Relaxed structures from a DFT study of W on In's site next to interstitial O in InGaZnO4 (P2/m); Ga and Zn ordered in rows

They can include metastable forms, forms that only their symmetry keeps from distorting, and reference structures, such as a clean host or a free molecule. Many lattices were held, and may come from another functional. Learned potentials proposed many of the starting structures, and made any amorphous part.

A supercell with the defect (12 Ga, 11 In, 49 O, 1 W and 12 Zn atoms, charge +3), relaxed in r2SCAN:
85
Lattice="1.6403 4.7527 -8.5799 1.5974 -6.6892 -8.6074 -9.9304 5.6838 -0.0275" pbc="T T T"
Ga -1.74 0.893 -17.166
O -0.13 -0.097 -16.959
O -5.016 2.802 -16.962
O -1.756 0.931 -14.956
Ga -5.04 2.791 -14.988
O -6.637 3.758 -14.936
Zn -0.055 -0.048 -14.651
O -5.373 2.599 -12.79
O -4.18 3.387 -12.837
O -6.611 5.611 -12.751
O 1.52 -2.849 -12.657
O -0.006 -0.052 -12.676
O -3.379 -0.022 -12.741
O -1.782 2.991 -12.478
In -1.668 0.915 -11.732
In -5.095 0.799 -11.596
In 1.62 0.923 -11.64
In -6.8 3.758 -11.611
In -0.063 -1.905 -11.521
W -3.261 3.827 -11.15
O -3.443 2.025 -10.725
O -4.915 4.581 -10.671
O -6.638 7.524 -10.679
O -0.055 -3.854 -10.567
O -1.746 -0.916 -10.606
O -5.061 -1.044 -10.543
O 1.604 -0.945 -10.454
O -6.717 1.857 -10.544
O -0.064 1.886 -10.545
O -1.684 4.702 -10.544
O -3.273 3.803 -8.933
Zn -6.64 7.536 -8.71
Zn -0.027 -3.85 -8.588
Ga -5.013 -1.008 -8.611
Zn -1.723 -0.975 -8.618
O -5.042 0.891 -8.561
Ga -6.662 1.839 -8.603
Ga -0.053 1.883 -8.586
O -3.403 -1.994 -8.467
Ga 1.599 -0.965 -8.5
Zn -3.387 1.854 -8.48
Zn -5.017 4.723 -8.505
O 1.565 0.927 -8.358
O -6.692 3.726 -8.394
O -0.083 3.775 -8.38
Ga -1.681 4.724 -8.448
O -8.243 0.914 -8.256
O -4.93 6.643 -8.255
O -0.024 -1.896 -8.238
O -1.68 0.973 -8.249
O -5.049 -0.998 -6.596
O -1.836 4.635 -6.489
O -8.33 4.683 -6.457
O -6.62 1.793 -6.382
O -0.076 1.874 -6.426
O -4.863 4.742 -6.379
O 0.033 -3.839 -6.327
O -1.681 -0.952 -6.256
O -3.352 1.956 -6.337
O -6.561 7.613 -6.337
Ga -0.029 -1.934 -6.16
Ga -8.265 0.887 -6.151
Ga -1.672 0.948 -6.122
Zn -6.636 3.751 -6.069
Zn -8.293 6.639 -6.079
Ga -4.951 6.666 -6.092
Zn -3.409 -1.896 -5.954
Zn -0.016 3.791 -6.018
Zn -4.998 0.826 -5.877
Ga -3.354 3.775 -5.864
O 0.003 -1.963 -4.217
O -1.708 0.977 -4.181
O -6.55 3.803 -4.1
O -8.291 6.615 -4.1
O -3.329 3.822 -4.034
O -4.839 0.773 -3.865
In -1.591 -0.974 -3.158
In -6.621 1.894 -3.147
In -0.02 1.902 -3.07
In -8.289 4.694 -3.115
In -3.266 1.94 -2.98
In -4.981 4.748 -2.937
O -0.039 -0.028 -2.076
O -4.993 2.776 -1.929
Zn -0.027 0.015 -0.114

A supercell with the defect (12 Ga, 11 In, 49 O, 1 W and 12 Zn atoms, charge +3), relaxed in HSE06:
85
Lattice="1.6403 4.7527 -8.5799 1.5974 -6.6892 -8.6074 -9.9304 5.6838 -0.0275" pbc="T T T"
O -0.141 -0.102 -16.967
O -5.012 2.805 -16.966
Ga -5.036 2.794 -15.003
O -1.762 0.928 -14.945
O -6.627 3.761 -14.929
Zn -0.057 -0.041 -14.643
O -5.352 2.619 -12.767
O -4.167 3.367 -12.821
O -0.006 -0.052 -12.663
O -3.378 -0.018 -12.732
O -6.615 5.608 -12.739
O 1.523 -2.854 -12.645
O -1.776 2.986 -12.464
In -1.663 0.913 -11.728
In -5.097 0.801 -11.611
In 1.621 0.921 -11.639
In -6.802 3.756 -11.611
In -0.063 -1.909 -11.526
W -3.261 3.823 -11.146
O -3.44 2.034 -10.726
O -4.902 4.576 -10.682
O -6.637 7.525 -10.693
O -0.063 -3.858 -10.583
O -1.744 -0.923 -10.621
O -6.717 1.853 -10.555
O -0.058 1.882 -10.551
O -1.697 4.7 -10.556
O -5.056 -1.031 -10.547
O 1.604 -0.951 -10.461
O -3.269 3.808 -8.938
Zn -6.641 7.535 -8.722
Zn -0.03 -3.85 -8.598
Ga -5.012 -1.005 -8.614
Zn -1.722 -0.978 -8.627
Ga -6.668 1.838 -8.621
Ga -0.056 1.88 -8.595
Ga -3.343 7.581 -8.577
O -3.41 -2 -8.475
Ga 1.596 -0.969 -8.505
O -5.054 0.892 -8.544
Zn -3.386 1.854 -8.474
Zn -5.017 4.725 -8.501
O 1.558 0.921 -8.367
O -6.698 3.72 -8.401
O -0.094 3.77 -8.391
Ga -1.685 4.724 -8.443
O -8.239 0.917 -8.261
O -1.674 0.972 -8.254
O -4.927 6.649 -8.26
O -0.019 -1.896 -8.241
O -5.051 -1.003 -6.595
O -1.837 4.636 -6.487
O -8.335 4.683 -6.458
O -6.634 1.794 -6.358
O -0.08 1.871 -6.422
O -4.858 4.75 -6.372
O 0.04 -3.836 -6.32
O -1.671 -0.948 -6.25
O -3.34 1.963 -6.332
O -6.555 7.624 -6.322
Ga -0.024 -1.934 -6.153
Ga -8.265 0.888 -6.143
Ga -1.665 0.947 -6.115
Zn -6.639 3.751 -6.06
Zn -8.294 6.638 -6.074
Ga -4.948 6.675 -6.083
Zn -0.014 3.787 -6.009
Zn -3.406 -1.897 -5.949
Zn -5.003 0.827 -5.879
Ga -3.352 3.78 -5.859
O 0.002 -1.963 -4.21
O -1.708 0.972 -4.176
O -6.554 3.81 -4.087
O -8.296 6.613 -4.09
O -3.333 3.82 -4.037
O -4.847 0.779 -3.859
In -1.591 -0.978 -3.159
In -6.621 1.897 -3.155
In -0.024 1.899 -3.068
In -8.29 4.696 -3.111
In -3.272 1.938 -2.991
In -4.983 4.751 -2.939
O -0.042 -0.03 -2.086
O -4.992 2.783 -1.942
Zn -0.031 0.015 -0.122

A supercell with the defect (12 Ga, 11 In, 49 O, 1 W and 12 Zn atoms, charge +3), relaxed in PBEsol:
85
Lattice="1.6403 4.7527 -8.5799 1.5974 -6.6892 -8.6074 -9.9304 5.6838 -0.0275" pbc="T T T"
Ga -1.742 0.895 -17.164
O -0.127 -0.095 -16.953
O -5.02 2.799 -16.969
O -1.756 0.934 -14.96
Ga -5.053 2.784 -15.001
O -6.648 3.755 -14.944
Zn -0.059 -0.047 -14.652
O -5.346 2.618 -12.802
O -4.162 3.401 -12.822
O -6.607 5.61 -12.75
O 1.527 -2.85 -12.659
O -0.003 -0.052 -12.68
O -3.377 -0.02 -12.741
O -1.776 2.988 -12.477
In -1.664 0.916 -11.733
In -5.093 0.801 -11.6
In 1.622 0.922 -11.64
In -6.798 3.759 -11.607
In -0.061 -1.905 -11.527
W -3.264 3.827 -11.14
O -3.445 2.021 -10.716
O -4.921 4.583 -10.659
O -6.635 7.524 -10.678
O -0.053 -3.852 -10.566
O -1.743 -0.916 -10.606
O -5.06 -1.043 -10.544
O 1.602 -0.944 -10.455
O -6.71 1.859 -10.548
O -0.06 1.885 -10.546
O -1.682 4.705 -10.544
O -3.274 3.802 -8.931
Zn -6.64 7.532 -8.714
Zn -0.027 -3.849 -8.59
Ga -5.013 -1.008 -8.61
Zn -1.724 -0.975 -8.62
O -5.04 0.889 -8.557
Ga -6.66 1.838 -8.601
Ga -0.054 1.882 -8.587
O -3.402 -1.991 -8.462
Ga 1.597 -0.966 -8.501
Zn -3.387 1.854 -8.478
Zn -5.016 4.724 -8.503
O 1.567 0.927 -8.355
O -6.691 3.726 -8.39
O -0.082 3.776 -8.377
Ga -1.682 4.725 -8.447
O -8.244 0.914 -8.261
O -4.933 6.644 -8.251
O -0.028 -1.896 -8.238
O -1.682 0.97 -8.248
O -5.058 -1.003 -6.588
O -1.835 4.636 -6.485
O -8.33 4.683 -6.458
O -6.621 1.792 -6.386
O -0.075 1.873 -6.429
O -4.868 4.739 -6.382
O 0.031 -3.842 -6.331
O -1.686 -0.955 -6.256
O -3.357 1.952 -6.339
O -6.569 7.608 -6.339
Ga -0.03 -1.936 -6.158
Ga -8.267 0.886 -6.151
Ga -1.671 0.946 -6.12
Zn -6.639 3.748 -6.069
Zn -8.297 6.634 -6.08
Ga -4.951 6.669 -6.093
Zn -0.023 3.788 -6.017
Zn -3.412 -1.895 -5.946
Zn -5.002 0.823 -5.87
Ga -3.357 3.773 -5.865
O 0.007 -1.964 -4.216
O -1.704 0.977 -4.18
O -6.551 3.806 -4.103
O -8.29 6.618 -4.103
O -3.328 3.823 -4.036
O -4.837 0.779 -3.864
In -1.59 -0.975 -3.161
In -6.617 1.896 -3.147
In -0.018 1.902 -3.069
In -8.288 4.695 -3.115
In -3.265 1.941 -2.982
In -4.98 4.75 -2.939
O -0.037 -0.028 -2.075
O -4.992 2.781 -1.929
Zn -0.031 0.017 -0.117

A supercell with the defect (12 Ga, 11 In, 49 O, 1 W and 12 Zn atoms, charge +3), relaxed in RPBE:
85
Lattice="1.6403 4.7527 -8.5799 1.5974 -6.6892 -8.6074 -9.9304 5.6838 -0.0275" pbc="T T T"
Ga -1.739 0.893 -17.161
O -0.123 -0.095 -16.963
O -5.022 2.798 -16.975
Ga -5.05 2.786 -14.99
O -1.75 0.93 -14.948
O -6.647 3.758 -14.939
Zn -0.052 -0.057 -14.651
O -5.375 2.595 -12.808
O -4.18 3.394 -12.84
O -6.606 5.61 -12.753
O 1.516 -2.842 -12.658
O -0.003 -0.057 -12.68
O -3.383 -0.023 -12.738
O -1.787 2.996 -12.486
In -1.667 0.919 -11.742
In -5.094 0.798 -11.584
In 1.621 0.923 -11.641
In -6.8 3.76 -11.605
In -0.064 -1.903 -11.51
W -3.261 3.826 -11.145
O -3.44 2.015 -10.714
O -4.926 4.584 -10.66
O -6.635 7.52 -10.677
O -0.045 -3.853 -10.558
O -1.75 -0.907 -10.599
O -0.065 1.891 -10.552
O -5.065 -1.057 -10.543
O 1.602 -0.936 -10.45
O -6.717 1.86 -10.544
O -1.67 4.701 -10.538
O -3.275 3.805 -8.93
Zn -6.639 7.531 -8.71
Zn -0.025 -3.851 -8.582
Ga -5.015 -1.013 -8.613
Zn -1.727 -0.972 -8.612
O -5.039 0.887 -8.579
Ga -6.659 1.838 -8.597
Ga -0.054 1.886 -8.595
O -3.399 -1.995 -8.457
Ga 1.597 -0.963 -8.5
Zn -3.388 1.855 -8.483
Zn -5.018 4.725 -8.51
O 1.565 0.932 -8.359
O -6.693 3.728 -8.398
O -0.078 3.777 -8.379
Ga -1.679 4.724 -8.45
O -8.243 0.914 -8.259
O -1.68 0.975 -8.256
O -4.929 6.644 -8.256
O -0.028 -1.896 -8.247
O -5.055 -0.997 -6.595
O -1.837 4.635 -6.483
O -6.612 1.794 -6.386
O -0.075 1.877 -6.42
O -8.331 4.685 -6.449
O -4.868 4.739 -6.379
O 0.031 -3.842 -6.322
O -1.686 -0.953 -6.252
O -3.361 1.952 -6.34
O -6.564 7.606 -6.34
Ga -0.03 -1.935 -6.159
Ga -8.262 0.888 -6.148
Ga -1.672 0.951 -6.122
Zn -6.634 3.752 -6.073
Zn -8.295 6.641 -6.081
Ga -4.95 6.665 -6.087
Zn -3.413 -1.896 -5.954
Zn -0.023 3.796 -6.017
Zn -4.993 0.824 -5.868
Ga -3.358 3.771 -5.863
O 0.007 -1.967 -4.22
O -1.71 0.982 -4.182
O -6.544 3.803 -4.108
O -8.287 6.616 -4.105
O -3.325 3.824 -4.032
O -4.831 0.77 -3.863
In -1.589 -0.972 -3.167
In -6.617 1.891 -3.149
In -0.017 1.904 -3.076
In -8.288 4.691 -3.119
In -3.262 1.942 -2.969
In -4.978 4.748 -2.937
O -0.037 -0.026 -2.077
O -4.994 2.774 -1.927
Zn -0.029 0.018 -0.117
